Relaxed structures: P4/mmm NbIr(100) on P-6m2 InSe(0001)

5 cells of NbIr(100) on 4 of InSe(0001), with [001] along [11-20]; the film is strained by +4.4% and −2.2% in the plane and −1.3% along its normal. The learned potential PET-MAD placed the film on the substrate, for up to three pairs of terminations. DFT then relaxed up to 6 Å on each side of the interface, with the rest of the substrate held and the rest of the film rigid, and the same atoms of each slab alone.

The interface (32 In, 25 Ir, 25 Nb and 32 Se atoms), relaxed in r2SCAN+rVV10:
114
Lattice="4.026 0 0 0 13.9464 0 0 0 60.48" pbc="T T F"
Se 0.005 0.007 7.534
Se 2.018 3.493 7.534
Se 0.005 6.98 7.534
Se 2.018 10.467 7.534
In 0.005 2.331 8.805
In 2.018 5.817 8.805
In 0.005 9.304 8.805
In 2.018 12.79 8.805
In 0 2.324 11.595
In 2.013 5.811 11.595
In 0 9.298 11.595
In 2.013 12.784 11.595
Se 0 0 12.862
Se 2.013 3.487 12.862
Se 0 6.973 12.862
Se 2.013 10.46 12.862
Se 2.013 1.162 15.984
Se 0 4.649 15.984
Se 2.013 8.135 15.984
Se 0 11.622 15.984
In 0 0 17.252
In 2.013 3.487 17.252
In 0 6.973 17.252
In 2.013 10.46 17.252
In 0 0 20.04
In 2.013 3.487 20.04
In 0 6.973 20.04
In 2.013 10.46 20.04
Se 2.013 1.162 21.308
Se 0 4.649 21.308
Se 2.013 8.135 21.308
Se 0 11.622 21.308
Se 0 0 24.43
Se 2.013 3.487 24.43
Se 0 6.973 24.43
Se 2.013 10.46 24.43
In 0 2.324 25.697
In 2.013 5.811 25.697
In 0 9.298 25.697
In 2.013 12.784 25.697
In 0 2.324 28.485
In 2.013 5.811 28.485
In 0 9.298 28.485
In 2.013 12.784 28.485
Se 0 0 29.753
Se 2.013 3.487 29.753
Se 0 6.973 29.753
Se 2.013 10.46 29.753
Se 2.013 1.162 32.875
Se 0 4.649 32.875
Se 2.013 8.135 32.875
Se 0 11.622 32.875
In 2.012 3.517 34.088
In 2.013 10.443 34.057
In 4.022 13.913 34.088
In 0.001 6.957 34.359
In 0.059 0.758 36.698
In 2.073 2.897 36.777
In 2.049 11.091 36.85
In 0.025 6.975 37.569
Se 0.058 4.195 38.2
Se 0.037 12.352 38.158
Se 2.055 9.53 39.17
Se 2.056 1.234 39.392
Nb 0.042 8.149 40.395
Nb 0.044 2.693 40.541
Nb 0.045 5.441 40.521
Nb 0.042 10.976 40.537
Nb 0.043 13.769 40.574
Ir 2.058 4.052 41.841
Ir 2.056 6.798 41.777
Ir 2.056 9.594 41.827
Ir 2.057 1.228 41.915
Ir 2.056 12.377 41.857
Nb 0.043 8.201 43.207
Nb 0.044 2.646 43.281
Nb 0.043 5.434 43.298
Nb 0.043 10.987 43.275
Nb 0.043 13.79 43.312
Ir 2.057 6.824 44.645
Ir 2.056 9.6 44.635
Ir 2.057 1.244 44.674
Ir 2.057 4.032 44.672
Ir 2.056 12.395 44.679
Nb 0.044 2.633 46.052
Nb 0.044 5.422 46.052
Nb 0.044 8.211 46.052
Nb 0.044 11.001 46.052
Nb 0.044 13.79 46.052
Ir 2.057 1.238 47.459
Ir 2.057 4.027 47.459
Ir 2.057 6.817 47.459
Ir 2.057 9.606 47.459
Ir 2.057 12.395 47.459
Nb 0.043 2.633 48.883
Nb 0.043 5.422 48.883
Nb 0.043 8.211 48.883
Nb 0.043 11.001 48.883
Nb 0.043 13.79 48.883
Ir 2.056 1.239 50.285
Ir 2.056 4.028 50.285
Ir 2.056 6.817 50.285
Ir 2.056 9.607 50.285
Ir 2.056 12.396 50.285
Nb 0.039 2.637 51.816
Nb 0.039 5.426 51.816
Nb 0.039 8.215 51.816
Nb 0.039 11.004 51.816
Nb 0.039 13.794 51.816
Ir 2.049 1.24 52.957
Ir 2.049 4.029 52.957
Ir 2.049 6.819 52.957
Ir 2.049 9.608 52.957
Ir 2.049 12.397 52.957

The strained slab of P4/mmm NbIr(100) alone (25 Ir and 25 Nb atoms), relaxed in r2SCAN+rVV10:
50
Lattice="4.026 0 0 0 13.9464 0 0 0 25.6" pbc="T T F"
Nb 0.048 2.675 6.631
Nb 0.045 8.223 6.626
Nb 0.05 10.96 6.649
Nb 0.049 5.436 6.659
Nb 0.045 13.813 6.705
Ir 2.059 1.23 7.845
Ir 2.061 4.015 7.84
Ir 2.06 6.809 7.839
Ir 2.06 9.594 7.844
Ir 2.06 12.381 7.841
Nb 0.047 2.612 9.304
Nb 0.047 5.402 9.314
Nb 0.048 8.192 9.304
Nb 0.046 10.98 9.31
Nb 0.047 13.768 9.327
Ir 2.06 1.22 10.704
Ir 2.06 4.006 10.7
Ir 2.06 6.798 10.704
Ir 2.06 9.586 10.702
Ir 2.06 12.374 10.705
Nb 0.047 2.615 12.091
Nb 0.047 5.404 12.091
Nb 0.047 8.193 12.091
Nb 0.047 10.983 12.091
Nb 0.047 13.772 12.091
Ir 2.06 1.22 13.498
Ir 2.06 4.009 13.498
Ir 2.06 6.799 13.498
Ir 2.06 9.588 13.498
Ir 2.06 12.377 13.498
Nb 0.046 2.615 14.921
Nb 0.046 5.404 14.921
Nb 0.046 8.193 14.921
Nb 0.046 10.983 14.921
Nb 0.046 13.772 14.921
Ir 2.059 1.221 16.324
Ir 2.059 4.01 16.324
Ir 2.059 6.799 16.324
Ir 2.059 9.589 16.324
Ir 2.059 12.378 16.324
Nb 0.042 2.619 17.854
Nb 0.042 5.408 17.854
Nb 0.042 8.197 17.854
Nb 0.042 10.986 17.854
Nb 0.042 13.776 17.854
Ir 2.052 1.222 18.996
Ir 2.052 4.011 18.996
Ir 2.052 6.801 18.996
Ir 2.052 9.59 18.996
Ir 2.052 12.379 18.996

The interface (32 In, 25 Ir, 25 Nb and 32 Se atoms), relaxed in r2SCAN+rVV10:
114
Lattice="4.026 0 0 0 13.9464 0 0 0 60.48" pbc="T T F"
Se 0.005 0.007 7.702
Se 2.018 3.493 7.702
Se 0.005 6.98 7.702
Se 2.018 10.467 7.702
In 0.005 2.331 8.973
In 2.018 5.817 8.973
In 0.005 9.304 8.973
In 2.018 12.79 8.973
In 0 2.324 11.763
In 2.013 5.811 11.763
In 0 9.298 11.763
In 2.013 12.784 11.763
Se 0 0 13.03
Se 2.013 3.487 13.03
Se 0 6.973 13.03
Se 2.013 10.46 13.03
Se 2.013 1.162 16.152
Se 0 4.649 16.152
Se 2.013 8.135 16.152
Se 0 11.622 16.152
In 0 0 17.42
In 2.013 3.487 17.42
In 0 6.973 17.42
In 2.013 10.46 17.42
In 0 0 20.208
In 2.013 3.487 20.208
In 0 6.973 20.208
In 2.013 10.46 20.208
Se 2.013 1.162 21.476
Se 0 4.649 21.476
Se 2.013 8.135 21.476
Se 0 11.622 21.476
Se 0 0 24.597
Se 2.013 3.487 24.597
Se 0 6.973 24.597
Se 2.013 10.46 24.597
In 0 2.324 25.865
In 2.013 5.811 25.865
In 0 9.298 25.865
In 2.013 12.784 25.865
In 0 2.324 28.653
In 2.013 5.811 28.653
In 0 9.298 28.653
In 2.013 12.784 28.653
Se 0 0 29.921
Se 2.013 3.487 29.921
Se 0 6.973 29.921
Se 2.013 10.46 29.921
Se 2.013 1.162 33.043
Se 0 4.649 33.043
Se 2.013 8.135 33.043
Se 0 11.622 33.043
In 2.012 10.434 34.19
In 2.034 3.504 34.285
In 3.997 13.937 34.275
In 0.011 6.984 34.501
In 2.194 10.74 36.889
In 4.004 0.563 37.012
In 1.414 3.119 36.999
In 0.238 7.093 37.646
Se 0.177 12.017 38.025
Se 3.519 4.399 38.373
Se 2.236 8.861 38.704
Se 2.117 1.088 39.051
Ir 0.139 6.007 40.255
Ir 0.191 8.811 40.383
Ir 0.163 11.637 40.436
Ir 0.13 0.482 40.485
Ir 0.129 3.27 40.475
Nb 2.131 4.656 41.626
Nb 2.206 7.378 41.61
Nb 2.194 10.167 41.572
Nb 2.153 12.967 41.613
Nb 2.162 1.887 41.709
Ir 0.159 6.031 43.098
Ir 0.179 8.809 43.107
Ir 0.149 11.591 43.139
Ir 0.151 0.435 43.161
Ir 0.163 3.241 43.177
Nb 2.174 4.644 44.545
Nb 2.178 7.445 44.524
Nb 2.171 10.214 44.516
Nb 2.169 12.997 44.529
Nb 2.165 1.844 44.572
Ir 0.158 0.461 45.951
Ir 0.158 3.25 45.951
Ir 0.158 6.04 45.951
Ir 0.158 8.829 45.951
Ir 0.158 11.618 45.951
Nb 2.171 1.856 47.358
Nb 2.171 4.645 47.358
Nb 2.171 7.434 47.358
Nb 2.171 10.224 47.358
Nb 2.171 13.013 47.358
Ir 0.155 0.46 48.766
Ir 0.155 3.249 48.766
Ir 0.155 6.039 48.766
Ir 0.155 8.828 48.766
Ir 0.155 11.617 48.766
Nb 2.168 1.855 50.136
Nb 2.168 4.644 50.136
Nb 2.168 7.433 50.136
Nb 2.168 10.223 50.136
Nb 2.168 13.012 50.136
Ir 0.152 0.459 51.681
Ir 0.152 3.248 51.681
Ir 0.152 6.037 51.681
Ir 0.152 8.826 51.681
Ir 0.152 11.616 51.681
Nb 2.167 1.855 52.813
Nb 2.167 4.644 52.813
Nb 2.167 7.434 52.813
Nb 2.167 10.223 52.813
Nb 2.167 13.012 52.813

The strained slab of P4/mmm NbIr(100) alone (25 Ir and 25 Nb atoms), relaxed in r2SCAN+rVV10:
50
Lattice="4.026 0 0 0 13.9464 0 0 0 25.6" pbc="T T F"
Ir 0.145 0.448 6.65
Ir 0.145 3.239 6.65
Ir 0.145 6.029 6.65
Ir 0.145 8.817 6.65
Ir 0.145 11.605 6.65
Nb 2.158 1.846 7.776
Nb 2.158 4.635 7.775
Nb 2.158 7.424 7.776
Nb 2.158 10.214 7.776
Nb 2.157 13.003 7.775
Ir 0.145 0.449 9.315
Ir 0.145 3.239 9.315
Ir 0.145 6.028 9.315
Ir 0.144 8.817 9.315
Ir 0.145 11.606 9.315
Nb 2.158 1.842 10.703
Nb 2.158 4.631 10.703
Nb 2.158 7.42 10.703
Nb 2.158 10.209 10.702
Nb 2.158 12.998 10.703
Ir 0.145 0.447 12.116
Ir 0.145 3.236 12.116
Ir 0.145 6.025 12.116
Ir 0.145 8.814 12.116
Ir 0.145 11.604 12.116
Nb 2.158 1.841 13.524
Nb 2.158 4.63 13.524
Nb 2.158 7.42 13.524
Nb 2.158 10.209 13.524
Nb 2.158 12.998 13.524
Ir 0.142 0.446 14.932
Ir 0.142 3.235 14.932
Ir 0.142 6.024 14.932
Ir 0.142 8.813 14.932
Ir 0.142 11.603 14.932
Nb 2.155 1.84 16.301
Nb 2.155 4.63 16.301
Nb 2.155 7.419 16.301
Nb 2.155 10.208 16.301
Nb 2.155 12.997 16.301
Ir 0.139 0.444 17.847
Ir 0.139 3.233 17.847
Ir 0.139 6.023 17.847
Ir 0.139 8.812 17.847
Ir 0.139 11.601 17.847
Nb 2.154 1.841 18.979
Nb 2.154 4.63 18.979
Nb 2.154 7.419 18.979
Nb 2.154 10.208 18.979
Nb 2.154 12.998 18.979
